Relaxed point defects in MoTe3Ga (P3)

Each is one defect in a periodic cell, named by the atoms that it adds and removes. Nearby atoms may have rearranged, and its site needn't be the most stable one. Unless it was free, the lattice is the bulk crystal's, which may come from another functional.

Mo in place of one Te atom (Ga36Mo37Te107, charge -2), loosely relaxed in r2SCAN+rVV10:
180
Lattice="10.6019 6.121 0 0 12.2421 0 0 0 39.6517" pbc="T T T"
Mo 1.491 1.126 0.21
Mo 3.276 4.153 0.189
Mo 6.765 4.166 0.181
Mo 1.485 7.226 0.192
Mo 5.027 7.223 0.208
Mo 8.576 7.216 0.185
Mo 10.298 10.266 0.189
Mo 8.58 13.357 0.209
Mo 10.325 16.381 0.183
Mo 3.269 10.304 0.291
Mo 6.78 10.297 0.267
Mo 5.024 13.317 0.267
Te 3.261 2.133 2.032
Te 1.482 5.154 1.96
Te 5.018 5.196 2
Te 8.547 5.154 1.96
Te 3.245 8.219 2.027
Te 6.818 8.219 2.013
Te 10.309 8.243 2.011
Te 1.445 11.337 2.012
Te 8.575 11.332 2.019
Te 6.802 14.381 2.016
Te 10.352 14.365 2.014
Te 5.036 11.319 2.239
Mo 4.464 11.321 5.05
Te 5.063 8.257 5.478
Te 1.53 2.023 5.57
Te 5.107 3.861 5.599
Te 1.591 6.104 5.584
Te 8.676 6.121 5.578
Te 1.851 10.175 5.588
Te 8.559 14.172 5.55
Te 8.674 10.117 5.661
Ga 5.725 13.272 6.293
Ga 6.257 6.025 6.687
Ga 6.19 10.496 6.71
Ga 9.781 16.229 6.714
Ga 2.751 4.044 6.788
Ga 2.822 8.077 6.849
Ga 9.833 12.212 6.79
Ga 3.023 12.483 6.838
Ga 9.846 8.128 6.92
Ga 6.141 13.967 8.751
Ga 6.241 6.075 9.124
Ga 9.811 16.254 9.146
Ga 2.704 4.05 9.223
Ga 6.244 10.208 9.159
Ga 9.839 12.192 9.213
Ga 2.78 8.129 9.258
Ga 9.825 8.123 9.325
Ga 2.738 12.283 9.26
Te 5.166 3.882 10.206
Te 8.479 14.224 10.237
Te 8.595 6.038 10.428
Te 1.535 10.171 10.436
Te 1.577 6.113 10.514
Te 5.151 8.099 10.467
Te 8.601 10.174 10.485
Te 1.559 2.041 10.602
Te 5.066 12.174 10.556
Te 10.587 14.276 14.35
Te 1.75 5.08 14.368
Te 5.284 5.101 14.351
Te 3.507 8.156 14.354
Te 7.058 8.154 14.354
Te 10.573 8.155 14.362
Te 1.751 11.227 14.363
Te 5.29 11.2 14.371
Te 8.819 11.227 14.371
Te 3.524 14.273 14.353
Te 7.047 14.274 14.354
Te 8.821 17.326 14.366
Mo 1.751 1.022 16.162
Mo 3.526 4.071 16.162
Mo 7.046 4.072 16.16
Mo 1.747 7.13 16.16
Mo 5.284 7.139 16.156
Mo 8.816 7.128 16.167
Mo 3.514 10.193 16.166
Mo 7.057 10.189 16.17
Mo 10.582 10.193 16.17
Mo 5.286 13.249 16.162
Mo 8.819 13.267 16.166
Mo 10.591 16.311 16.164
Te 3.522 2.033 17.964
Te 1.754 5.09 17.965
Te 5.285 5.1 17.961
Te 7.049 8.149 17.968
Te 3.514 8.152 17.962
Te 10.581 8.152 17.969
Te 1.75 11.221 17.965
Te 5.284 11.21 17.967
Te 8.819 11.223 17.97
Te 7.046 14.278 17.965
Te 10.589 14.275 17.968
Te 8.817 17.328 17.965
Te 1.718 1.021 21.52
Te 3.497 4.08 21.527
Te 7.024 4.078 21.518
Te 1.721 7.135 21.525
Te 5.251 7.141 21.519
Te 8.789 7.134 21.525
Te 3.489 10.198 21.517
Te 7.03 10.2 21.526
Te 10.558 10.199 21.518
Te 5.256 13.256 21.527
Te 8.786 13.266 21.519
Te 10.564 16.321 21.526
Mo 3.48 2.034 23.326
Mo 1.715 5.089 23.329
Mo 5.269 5.107 23.33
Mo 8.782 5.088 23.329
Mo 3.487 8.165 23.33
Mo 7.013 8.154 23.326
Mo 10.554 8.166 23.33
Mo 1.733 11.226 23.329
Mo 5.248 11.208 23.329
Mo 8.802 11.229 23.328
Mo 7.022 14.288 23.331
Mo 10.548 14.277 23.326
Te 1.713 1.026 25.131
Te 3.5 4.079 25.123
Te 7.022 4.078 25.145
Te 1.714 7.131 25.126
Te 5.248 7.148 25.132
Te 8.782 7.131 25.125
Te 3.487 10.198 25.143
Te 7.034 10.2 25.121
Te 10.555 10.2 25.142
Te 5.249 13.251 25.124
Te 8.782 13.269 25.132
Te 10.568 16.321 25.124
Te 2.321 4.083 29.132
Te 5.861 6.124 29.136
Te 2.333 8.166 29.14
Te 9.4 8.172 29.135
Te 5.854 10.204 29.129
Te 2.331 12.244 29.133
Te 9.398 12.242 29.133
Te 5.868 14.288 29.136
Te 9.392 16.322 29.129
Ga 1.15 2.041 30.404
Ga 4.679 4.083 30.394
Ga 1.148 6.12 30.4
Ga 8.219 6.122 30.389
Ga 4.684 8.165 30.41
Ga 1.147 10.206 30.396
Ga 8.21 10.207 30.396
Ga 4.684 12.243 30.397
Ga 8.219 14.282 30.404
Ga 1.148 2.039 32.84
Ga 4.677 4.082 32.828
Ga 1.147 6.116 32.834
Ga 8.215 6.114 32.821
Ga 4.681 8.161 32.847
Ga 1.145 10.201 32.831
Ga 8.209 10.204 32.831
Ga 4.678 12.239 32.832
Ga 8.217 14.282 32.84
Te 2.33 4.079 34.103
Te 5.868 6.121 34.093
Te 2.315 8.161 34.095
Te 9.381 8.159 34.083
Te 5.861 10.205 34.107
Te 2.326 12.242 34.099
Te 9.397 12.243 34.099
Te 5.851 14.285 34.086
Te 9.398 16.325 34.1
Te 5.009 5.196 38.031
Te 8.55 5.175 38.036
Te 10.34 8.237 38.039
Te 10.33 14.353 38.023
Te 3.29 2.098 38.068
Te 1.482 5.175 38.052
Te 3.267 8.286 38.095
Te 6.792 8.271 38.076
Te 1.518 11.299 38.091
Te 5.016 11.297 38.127
Te 8.518 11.3 38.078
Te 6.777 14.338 38.084

Mo in place of one Te atom (Ga36Mo37Te107, charge +1, atomic moments summing to 0.8 μB), loosely relaxed in r2SCAN+rVV10:
180
Lattice="10.6019 6.121 0 0 12.2421 0 0 0 39.6517" pbc="T T T"
Mo 3.615 4.049 0.047
Mo 0.105 4.07 0.012
Mo 8.959 7.142 0.049
Mo 7.177 10.176 0.045
Mo 1.861 7.098 0.066
Mo 5.421 7.139 0.071
Mo 0.103 10.2 0.052
Mo 3.608 10.184 0.055
Mo 8.933 13.234 0.064
Mo 5.38 13.273 0.051
Mo 7.191 16.322 0.072
Mo 0.163 2.035 1.493
Te 5.398 11.205 1.836
Te 1.851 5.014 1.878
Te 5.398 5.087 1.852
Te 0.098 8.15 1.863
Te 3.618 8.14 1.86
Te 7.223 8.165 1.89
Te 8.954 11.163 1.859
Te 1.842 11.26 1.857
Te 3.576 14.271 1.868
Te 7.154 14.268 1.859
Te 8.988 17.369 1.885
Te 1.056 2.022 5.526
Te 4.618 4.054 5.635
Te 1.081 6.125 5.629
Te 8.135 6.101 5.647
Te 1.078 10.17 5.622
Te 8.141 10.2 5.641
Te 4.625 12.239 5.627
Te 4.646 8.147 5.658
Te 8.174 14.269 5.661
Ga 2.253 12.236 6.848
Ga 2.244 4.056 6.852
Ga 5.791 6.097 6.921
Ga 2.278 8.154 6.901
Ga 9.33 8.151 6.869
Ga 5.798 10.202 6.915
Ga 9.341 12.23 6.917
Ga 5.806 14.272 6.909
Ga 9.34 16.317 6.914
Ga 2.255 4.056 9.289
Ga 5.799 6.102 9.344
Ga 2.276 8.156 9.328
Ga 9.349 8.155 9.304
Ga 5.803 10.2 9.34
Ga 2.26 12.242 9.288
Ga 9.34 12.23 9.342
Ga 5.809 14.271 9.337
Ga 9.34 16.321 9.339
Te 1.099 2.026 10.57
Te 4.599 4.057 10.571
Te 1.101 6.106 10.566
Te 8.16 6.127 10.578
Te 4.632 8.151 10.582
Te 1.097 10.198 10.571
Te 8.161 10.179 10.579
Te 4.604 12.238 10.574
Te 8.17 14.274 10.587
Te 0.002 2.025 14.48
Te 1.787 5.078 14.478
Te 5.32 5.096 14.476
Te 0.013 8.147 14.468
Te 3.535 8.147 14.481
Te 7.08 8.148 14.468
Te 1.786 11.217 14.477
Te 5.321 11.2 14.477
Te 8.854 11.217 14.477
Te 3.546 14.269 14.469
Te 7.069 14.268 14.482
Te 8.854 17.32 14.479
Mo 0.014 4.068 16.275
Mo 3.556 4.065 16.272
Mo 1.774 7.122 16.274
Mo 5.312 7.134 16.273
Mo 8.842 7.122 16.273
Mo 0.022 10.185 16.272
Mo 3.548 10.19 16.275
Mo 7.089 10.186 16.272
Mo 5.308 13.243 16.274
Mo 1.778 13.256 16.273
Mo 8.846 13.256 16.273
Mo 7.082 16.31 16.276
Te 0.004 2.029 18.075
Te 1.785 5.083 18.074
Te 5.314 5.095 18.074
Te 0.01 8.149 18.075
Te 7.079 8.149 18.075
Te 3.538 8.151 18.074
Te 1.781 11.216 18.074
Te 5.319 11.204 18.074
Te 8.848 11.216 18.073
Te 3.545 14.271 18.075
Te 7.072 14.271 18.075
Te 8.853 17.325 18.074
Te 1.762 1.018 21.555
Te 0 4.074 21.553
Te 3.54 4.075 21.556
Te 1.764 7.127 21.555
Te 5.296 7.139 21.555
Te 8.832 7.127 21.555
Te 0.006 10.195 21.556
Te 3.534 10.195 21.553
Te 7.074 10.196 21.556
Te 5.298 13.248 21.555
Te 8.83 13.26 21.555
Te 7.068 16.316 21.553
Mo 1.766 5.083 23.359
Mo 5.305 5.097 23.358
Mo 3.522 8.156 23.357
Mo 7.066 8.152 23.354
Mo 10.59 8.156 23.357
Mo 1.771 11.218 23.358
Mo 5.3 11.204 23.359
Mo 8.839 11.218 23.358
Mo 3.532 14.273 23.355
Mo 7.056 14.277 23.357
Mo 10.6 14.273 23.355
Mo 8.834 17.325 23.358
Te 1.757 1.021 25.151
Te 3.545 4.069 25.155
Te 1.758 7.119 25.154
Te 5.291 7.142 25.15
Te 8.826 7.119 25.154
Te 0.011 10.19 25.154
Te 3.53 10.191 25.168
Te 7.079 10.19 25.155
Te 10.599 10.191 25.168
Te 5.292 13.24 25.154
Te 8.824 13.263 25.151
Te 7.065 16.312 25.168
Te 2.327 4.131 29.055
Te 5.87 6.164 29.057
Te 2.334 8.214 29.054
Te 9.396 8.214 29.055
Te 5.859 10.25 29.053
Te 2.339 12.284 29.058
Te 9.408 12.286 29.058
Te 5.867 14.334 29.052
Te 9.397 16.371 29.053
Ga 1.15 2.087 30.303
Ga 4.688 4.128 30.309
Ga 1.159 6.171 30.313
Ga 8.224 6.166 30.309
Ga 4.686 8.208 30.309
Ga 1.154 10.25 30.311
Ga 8.218 10.253 30.307
Ga 4.693 12.29 30.312
Ga 8.22 14.33 30.306
Ga 1.147 2.079 32.73
Ga 4.692 4.117 32.738
Ga 1.162 6.166 32.742
Ga 8.222 6.158 32.737
Ga 4.684 8.2 32.738
Ga 1.158 10.242 32.74
Ga 8.219 10.246 32.734
Ga 4.694 12.284 32.742
Ga 8.22 14.322 32.735
Te 2.335 4.11 33.993
Te 5.867 6.165 34.002
Te 2.331 8.206 34.014
Te 9.392 8.204 33.995
Te 5.87 10.234 34.003
Te 2.335 12.293 33.996
Te 9.405 12.289 33.996
Te 5.868 14.323 34.01
Te 9.405 16.357 34
Te 0.116 2.025 37.834
Te 1.853 11.153 37.843
Te 3.663 14.299 37.828
Te 1.887 5.107 37.863
Te 5.418 5.094 37.935
Te 0.095 8.128 37.919
Te 3.641 8.132 37.923
Te 7.16 8.155 37.87
Te 5.378 11.221 37.924
Te 8.904 11.214 37.861
Te 7.18 14.278 37.92
Te 8.936 17.326 37.884
Mo 1.899 13.234 39.632

Mo in place of one Te atom (Ga36Mo37Te107, charge -1, atomic moments summing to 2.6 μB), loosely relaxed in r2SCAN+rVV10:
180
Lattice="10.6019 6.121 0 0 12.2421 0 0 0 39.6517" pbc="T T T"
Mo 1.44 1.187 0.123
Mo 3.195 4.235 0.109
Mo 6.714 4.24 0.107
Mo 1.434 7.301 0.113
Mo 4.972 7.314 0.122
Mo 8.505 7.299 0.114
Mo 10.249 10.357 0.117
Mo 4.969 13.425 0.135
Mo 8.505 13.428 0.119
Mo 10.264 16.475 0.108
Mo 3.187 10.369 0.163
Mo 6.728 10.363 0.155
Te 3.205 2.208 1.933
Te 1.423 5.246 1.897
Te 8.487 5.242 1.893
Te 4.954 5.276 1.913
Te 3.191 8.307 1.94
Te 6.749 8.308 1.937
Te 10.262 8.318 1.93
Te 1.4 11.402 1.931
Te 8.504 11.403 1.934
Te 10.28 14.442 1.92
Te 6.734 14.45 1.93
Te 4.961 11.399 1.988
Mo 4.948 12.012 4.977
Te 8.611 14.108 5.548
Te 1.587 1.83 5.634
Te 5.099 3.873 5.582
Te 1.557 5.962 5.638
Te 8.651 5.985 5.629
Te 5.089 7.997 5.591
Te 1.661 10.049 5.583
Te 8.581 10.032 5.642
Ga 6.081 13.753 6.576
Ga 6.005 10.375 6.683
Ga 2.745 3.888 6.826
Ga 6.267 5.949 6.83
Ga 2.758 7.994 6.842
Ga 3.139 12.067 6.802
Ga 9.773 12.079 6.817
Ga 9.857 16.149 6.789
Ga 9.826 8.029 6.875
Ga 6.247 14.061 9.033
Ga 6.207 10.105 9.135
Ga 2.791 12.079 9.224
Ga 9.796 12.101 9.243
Ga 9.817 16.164 9.223
Ga 2.749 3.924 9.258
Ga 6.268 5.961 9.254
Ga 2.748 8.011 9.264
Ga 9.824 8.034 9.29
Te 5.135 3.862 10.44
Te 8.575 14.139 10.439
Te 1.586 1.864 10.52
Te 1.553 5.97 10.502
Te 8.637 5.974 10.491
Te 5.114 8.027 10.488
Te 1.564 10.049 10.503
Te 8.564 10.062 10.462
Te 5.12 12.12 10.553
Te 1.762 5.081 14.42
Te 5.294 5.104 14.407
Te 3.518 8.154 14.403
Te 7.065 8.153 14.402
Te 10.585 8.155 14.407
Te 1.763 11.226 14.412
Te 5.297 11.201 14.419
Te 8.829 11.225 14.412
Te 3.531 14.274 14.402
Te 7.052 14.273 14.403
Te 10.597 14.273 14.399
Te 8.832 17.324 14.417
Mo 1.76 1.021 16.212
Mo 3.536 4.069 16.214
Mo 1.758 7.129 16.212
Mo 5.294 7.14 16.21
Mo 8.828 7.128 16.213
Mo 0.001 10.189 16.213
Mo 3.524 10.192 16.215
Mo 7.069 10.19 16.216
Mo 10.591 10.193 16.217
Mo 5.294 13.249 16.212
Mo 8.828 13.262 16.213
Mo 7.057 16.313 16.213
Te 1.762 5.089 18.011
Te 5.295 5.099 18.012
Te 3.524 8.153 18.011
Te 7.063 8.151 18.013
Te 10.592 8.154 18.013
Te 1.761 11.22 18.012
Te 5.296 11.209 18.013
Te 8.828 11.221 18.016
Te 3.53 14.273 18.013
Te 7.057 14.274 18.012
Te 10.597 14.274 18.014
Te 8.83 17.329 18.01
Te 1.76 1.018 21.549
Te 3.537 4.074 21.548
Te 1.763 7.129 21.549
Te 5.294 7.139 21.549
Te 8.831 7.128 21.548
Te 0.003 10.194 21.548
Te 3.531 10.194 21.548
Te 7.071 10.195 21.548
Te 10.599 10.194 21.548
Te 5.297 13.25 21.548
Te 8.828 13.259 21.549
Te 7.065 16.315 21.548
Mo 1.766 5.087 23.353
Mo 5.303 5.099 23.353
Mo 3.524 8.157 23.354
Mo 7.066 8.155 23.35
Mo 10.591 8.157 23.353
Mo 1.769 11.22 23.353
Mo 5.3 11.208 23.353
Mo 8.838 11.22 23.353
Mo 3.532 14.276 23.35
Mo 7.057 14.278 23.353
Mo 10.6 14.276 23.351
Mo 8.834 17.329 23.353
Te 1.76 1.024 25.147
Te 3.545 4.074 25.149
Te 1.76 7.124 25.15
Te 5.294 7.145 25.148
Te 8.828 7.124 25.149
Te 0.011 10.195 25.15
Te 7.079 10.195 25.149
Te 5.294 13.245 25.149
Te 8.828 13.266 25.148
Te 3.533 10.195 25.16
Te 10.6 10.194 25.16
Te 7.066 16.315 25.16
Te 2.307 4.082 29.111
Te 5.849 6.121 29.115
Te 2.315 8.168 29.122
Te 9.381 8.168 29.121
Te 5.843 10.201 29.108
Te 2.314 12.241 29.114
Te 9.382 12.242 29.116
Te 5.847 14.289 29.123
Te 9.379 16.323 29.109
Ga 1.137 2.041 30.379
Ga 4.664 4.087 30.378
Ga 1.135 6.118 30.377
Ga 8.205 6.116 30.375
Ga 4.672 8.163 30.381
Ga 1.132 10.206 30.38
Ga 8.198 10.207 30.379
Ga 4.67 12.237 30.375
Ga 8.205 14.285 30.379
Ga 1.139 2.041 32.81
Ga 4.663 4.087 32.807
Ga 1.135 6.114 32.805
Ga 8.206 6.115 32.802
Ga 4.672 8.162 32.812
Ga 1.132 10.207 32.809
Ga 8.198 10.208 32.808
Ga 4.671 12.235 32.803
Ga 8.207 14.283 32.811
Te 2.315 4.081 34.078
Te 5.856 6.125 34.067
Te 2.304 8.159 34.057
Te 9.374 8.161 34.054
Te 5.849 10.202 34.079
Te 2.321 12.248 34.07
Te 9.387 12.247 34.072
Te 5.838 14.283 34.053
Te 9.384 16.323 34.077
Te 3.21 2.192 37.969
Te 1.418 5.26 37.969
Te 4.947 5.271 37.968
Te 8.489 5.262 37.964
Te 3.208 8.344 37.994
Te 6.738 8.335 37.978
Te 10.279 8.319 37.977
Te 1.436 11.376 37.986
Te 4.955 11.379 38.013
Te 8.473 11.375 37.985
Te 6.734 14.437 37.979
Te 10.271 14.435 37.957

Te in place of one Ga atom (Ga35Mo36Te109, charge -1), relaxed in r2SCAN+rVV10:
180
Lattice="10.6019 6.121 0 0 12.2421 0 0 0 39.6517" pbc="T T T"
Mo 1.77 7.129 -0.003
Mo 5.313 7.127 -0.002
Mo 8.84 7.128 -0.003
Mo -0.001 10.175 0.009
Mo 3.552 10.177 0.024
Mo 5.301 13.25 0.003
Te -0.001 2.028 1.79
Te 1.775 5.079 1.788
Te 5.311 5.09 1.79
Te 0.002 8.139 1.808
Te 3.535 8.133 1.806
Te 7.076 8.147 1.805
Te 1.773 11.214 1.802
Te 5.323 11.203 1.804
Te 8.845 11.215 1.786
Te 3.536 14.269 1.806
Te 7.07 14.27 1.787
Te 8.84 17.324 1.796
Te 1.187 2.011 5.69
Te 4.705 4.047 5.69
Te 1.175 6.104 5.693
Te 8.243 6.105 5.694
Te 4.722 8.132 5.692
Te 1.17 10.167 5.691
Te 8.239 10.168 5.689
Te 4.708 12.226 5.694
Te 8.254 14.253 5.69
Ga 2.351 4.059 6.949
Ga 5.887 6.088 6.949
Ga 5.886 10.181 6.95
Ga 2.352 12.21 6.948
Ga 9.42 12.21 6.948
Ga 9.418 16.3 6.949
Ga 2.362 8.138 6.951
Ga 9.43 8.14 6.951
Ga 5.895 14.26 6.951
Ga 2.354 4.057 9.376
Ga 5.887 6.089 9.375
Ga 2.361 8.137 9.377
Ga 9.429 8.137 9.377
Ga 5.889 10.179 9.376
Ga 2.352 12.21 9.375
Ga 9.42 12.21 9.374
Ga 5.895 14.258 9.377
Ga 9.422 16.299 9.376
Te 1.188 2.011 10.634
Te 4.708 4.047 10.637
Te 1.174 6.101 10.632
Te 8.242 6.101 10.632
Te 4.722 8.132 10.634
Te 1.174 10.168 10.637
Te 8.242 10.169 10.637
Te 4.708 12.221 10.633
Te 8.255 14.253 10.634
Te 1.782 5.086 14.488
Te 5.315 5.114 14.487
Te 0.008 8.16 14.475
Te 3.526 8.161 14.488
Te 7.075 8.16 14.475
Te 10.594 8.161 14.487
Te 1.781 11.235 14.487
Te 5.317 11.208 14.489
Te 8.849 11.235 14.487
Te 3.542 14.281 14.475
Te 7.06 14.282 14.487
Te 8.85 17.328 14.488
Mo 1.773 1.029 16.282
Mo 0.008 4.08 16.285
Mo 3.552 4.076 16.282
Mo 1.768 7.133 16.282
Mo 5.306 7.149 16.282
Mo 8.837 7.133 16.282
Mo 0.018 10.197 16.282
Mo 3.542 10.201 16.285
Mo 7.086 10.197 16.282
Mo 5.303 13.255 16.282
Mo 8.84 13.271 16.282
Mo 7.076 16.322 16.285
Te 0 2.04 18.084
Te 1.778 5.095 18.084
Te 5.311 5.107 18.086
Te 0.007 8.16 18.085
Te 3.534 8.16 18.084
Te 7.075 8.16 18.086
Te 1.776 11.228 18.085
Te 5.313 11.216 18.085
Te 8.845 11.228 18.085
Te 3.541 14.281 18.086
Te 7.068 14.281 18.084
Te 8.847 17.336 18.085
Te 1.765 1.03 21.57
Te 0.006 4.089 21.569
Te 3.542 4.088 21.57
Te 7.072 4.087 21.57
Te 1.767 7.14 21.574
Te 8.837 7.141 21.566
Te 5.299 7.151 21.571
Te 0.013 10.205 21.57
Te 3.535 10.204 21.566
Te 7.082 10.205 21.567
Te 5.302 13.261 21.571
Te 8.834 13.276 21.573
Mo 3.535 2.049 23.366
Mo 1.774 5.099 23.375
Mo 5.309 5.114 23.369
Mo 0.004 8.168 23.372
Mo 3.528 8.171 23.372
Mo 7.075 8.163 23.365
Mo 10.594 8.173 23.369
Mo 1.779 11.233 23.37
Mo 5.306 11.21 23.363
Mo 8.849 11.237 23.368
Mo 7.063 14.294 23.373
Mo 8.847 17.345 23.365
Te 1.762 1.041 25.164
Te 0.005 4.088 25.184
Te 3.554 4.087 25.174
Te 7.08 4.097 25.173
Te 1.767 7.138 25.177
Te 8.835 7.137 25.173
Te 5.3 7.159 25.17
Te 0.02 10.21 25.17
Te 3.54 10.207 25.184
Te 7.093 10.205 25.157
Te 5.294 13.244 25.155
Te 8.831 13.283 25.173
Te 6.082 14.548 28.664
Te 5.959 10.162 28.893
Te 2.325 12.25 28.92
Te 9.494 12.192 28.997
Te 2.371 4.046 29.07
Te 5.896 6.227 29.079
Te 2.373 8.225 29.145
Te 9.44 8.193 29.09
Te 9.544 16.398 29.09
Ga 4.909 12.426 29.661
Ga 8.316 14.294 30.132
Ga 4.775 4.071 30.235
Ga 1.221 6.115 30.315
Ga 8.255 6.152 30.327
Ga 1.209 2 30.376
Ga 4.736 8.263 30.4
Ga 8.228 10.229 30.356
Ga 1.266 10.289 30.455
Te 4.172 12.848 32.054
Ga 8.23 14.221 32.552
Ga 4.76 4.084 32.668
Ga 1.194 6.098 32.731
Ga 1.141 1.917 32.819
Ga 8.213 6.146 32.753
Ga 4.747 8.318 32.842
Ga 8.032 10.208 32.799
Ga 1.142 10.31 32.915
Te 5.873 14.181 33.806
Te 2.399 4.029 33.908
Te 9.4 12.252 33.896
Te 9.269 16.229 33.931
Te 5.85 6.141 33.957
Te 2.323 8.161 33.983
Te 9.328 8.221 33.961
Te 5.864 10.178 34.229
Te 1.832 12.263 34.496
Te 0.013 2.021 37.84
Te 1.772 5.093 37.843
Te 5.303 5.082 37.844
Te 0.007 8.146 37.834
Te 7.075 8.143 37.834
Te 8.834 11.199 37.836
Te 3.539 14.264 37.834
Te 7.071 14.267 37.839
Te 8.844 17.334 37.844
Te 3.55 8.149 37.852
Te 1.779 11.177 37.885
Te 5.298 11.212 37.862
Mo 0.005 4.065 39.642
Mo 3.541 4.06 39.646
Mo 7.076 10.18 39.647
Mo 1.776 13.248 39.648
Mo 8.844 13.248 39.639
Mo 7.075 16.31 39.642

Te in place of one Mo atom (Ga36Mo35Te109, charge -2), relaxed in r2SCAN+rVV10:
180
Lattice="10.6019 6.121 0 0 12.2421 0 0 0 39.6517" pbc="T T T"
Mo 1.78 1.031 0.013
Mo 0.008 4.088 0.014
Mo 3.526 4.074 0.015
Mo 7.076 4.088 0.014
Mo 1.752 7.141 0.014
Mo 8.82 7.141 0.014
Mo 5.314 7.152 0.013
Mo 3.542 10.209 0.013
Mo 7.06 10.194 0.014
Mo 5.286 13.261 0.014
Mo 8.848 13.273 0.014
Mo 10.594 16.315 0.014
Te 3.533 2.043 1.829
Te 1.77 5.098 1.818
Te 5.302 5.11 1.809
Te 3.525 8.162 1.808
Te 7.067 8.164 1.829
Te 10.593 8.162 1.808
Te 1.768 11.231 1.809
Te 5.304 11.218 1.818
Te 8.836 11.231 1.809
Te 7.059 14.283 1.809
Te 10.601 14.285 1.829
Te 8.838 17.34 1.818
Te 1.184 2.033 5.732
Te 4.706 4.068 5.732
Te 1.172 6.121 5.735
Te 8.24 6.12 5.736
Te 4.717 8.153 5.732
Te 1.173 10.188 5.732
Te 8.241 10.189 5.732
Te 4.707 12.242 5.735
Te 8.252 14.274 5.732
Ga 2.353 4.077 6.997
Ga 5.884 6.108 6.998
Ga 2.361 8.155 6.997
Ga 9.429 8.155 6.996
Ga 5.886 10.197 6.996
Ga 2.351 12.228 6.997
Ga 9.419 12.229 6.998
Ga 5.895 14.276 6.996
Ga 9.421 16.318 6.996
Ga 2.349 4.081 9.424
Ga 5.886 6.109 9.425
Ga 2.359 8.159 9.424
Ga 9.428 8.159 9.423
Ga 5.884 10.203 9.424
Ga 2.351 12.23 9.425
Ga 9.419 12.23 9.425
Ga 5.894 14.281 9.423
Ga 9.418 16.323 9.424
Te 1.186 2.032 10.682
Te 4.702 4.067 10.683
Te 1.172 6.126 10.683
Te 8.241 6.126 10.682
Te 4.72 8.153 10.681
Te 1.168 10.188 10.683
Te 8.236 10.187 10.683
Te 4.706 12.248 10.682
Te 8.254 14.275 10.682
Te 3.53 2.043 14.489
Te 1.774 5.085 14.501
Te 5.301 5.116 14.497
Te 3.514 8.16 14.493
Te 7.066 8.161 14.482
Te 10.585 8.165 14.5
Te 1.771 11.242 14.496
Te 5.308 11.21 14.495
Te 8.844 11.236 14.497
Te 7.047 14.283 14.495
Te 10.6 14.283 14.482
Te 8.843 17.332 14.493
Mo 1.76 1.032 16.294
Mo 0.001 4.082 16.294
Mo 3.541 4.08 16.295
Mo 7.068 4.087 16.283
Mo 1.759 7.133 16.287
Mo 8.828 7.134 16.287
Mo 5.294 7.152 16.287
Mo 0.008 10.201 16.286
Mo 3.53 10.201 16.283
Mo 7.078 10.199 16.285
Mo 5.292 13.255 16.291
Mo 8.83 13.272 16.286
Te 3.53 2.041 18.102
Te 1.772 5.098 18.102
Te 5.305 5.108 18.096
Te 3.522 8.165 18.091
Te 7.065 8.162 18.088
Te 10.589 8.162 18.1
Te 1.769 11.227 18.095
Te 5.301 11.209 18.086
Te 8.836 11.23 18.097
Te 7.062 14.29 18.085
Te 10.6 14.283 18.087
Te 8.836 17.338 18.091
Te 5.576 13.099 21.296
Te 8.736 7.091 21.519
Te 1.742 7.218 21.534
Te 5.249 7.186 21.496
Te 8.883 13.226 21.542
Te 10.534 16.323 21.494
Te 1.589 0.951 21.555
Te 0.044 4.043 21.57
Te 3.516 4.217 21.56
Te 7.112 10.157 21.572
Te 3.523 10.262 21.58
Te 6.997 16.27 21.606
Mo 6.997 8.111 23.347
Mo 10.566 14.342 23.341
Mo 1.729 5.234 23.35
Mo 5.318 5.248 23.355
Mo 10.407 8.111 23.357
Mo 3.527 8.189 23.351
Mo 1.648 11.112 23.351
Mo 5.372 11.221 23.36
Mo 8.898 11.198 23.353
Te 3.854 13.967 23.385
Mo 7.12 14.169 23.362
Mo 8.816 17.319 23.354
Te 0.046 4.046 25.144
Te 7.127 10.149 25.128
Te 3.519 10.257 25.135
Te 6.999 16.273 25.117
Te 1.566 0.948 25.171
Te 3.523 4.24 25.165
Te 8.725 7.081 25.185
Te 1.735 7.216 25.154
Te 5.243 7.198 25.205
Te 8.892 13.234 25.156
Te 10.543 16.318 25.2
Te 5.591 13.069 25.449
Te 2.365 4.086 28.94
Te 5.893 10.215 28.947
Te 2.372 12.249 28.942
Te 5.906 6.124 28.961
Te 2.37 8.178 28.966
Te 9.437 8.173 28.954
Te 9.435 12.243 28.961
Te 5.898 14.312 28.993
Te 9.421 16.336 28.979
Ga 1.192 2.05 30.203
Ga 4.71 4.105 30.227
Ga 1.194 6.119 30.203
Ga 8.255 6.139 30.224
Ga 4.728 8.172 30.208
Ga 1.191 10.221 30.209
Ga 8.252 10.206 30.206
Ga 4.717 12.247 30.212
Ga 8.259 14.284 30.225
Ga 1.187 2.041 32.633
Ga 1.191 6.119 32.632
Ga 4.723 8.165 32.637
Ga 1.187 10.215 32.636
Ga 8.25 10.208 32.635
Ga 4.723 12.249 32.64
Ga 8.251 14.284 32.65
Ga 4.71 4.096 32.654
Ga 8.256 6.132 32.651
Te 2.357 4.079 33.918
Te 5.9 6.136 33.919
Te 2.358 8.168 33.897
Te 9.43 8.174 33.91
Te 5.9 10.203 33.91
Te 9.438 12.248 33.905
Te 2.37 12.253 33.912
Te 5.889 14.293 33.913
Te 9.437 16.324 33.909
Te 3.533 2.045 37.849
Te 7.067 8.165 37.848
Te 10.601 14.286 37.849
Te 0.003 2.042 37.87
Te 1.765 5.109 37.861
Te 5.296 5.099 37.869
Te 8.833 5.109 37.861
Te 3.537 8.163 37.87
Te 1.762 11.22 37.869
Te 5.299 11.23 37.861
Te 8.83 11.221 37.869
Te 7.071 14.283 37.87
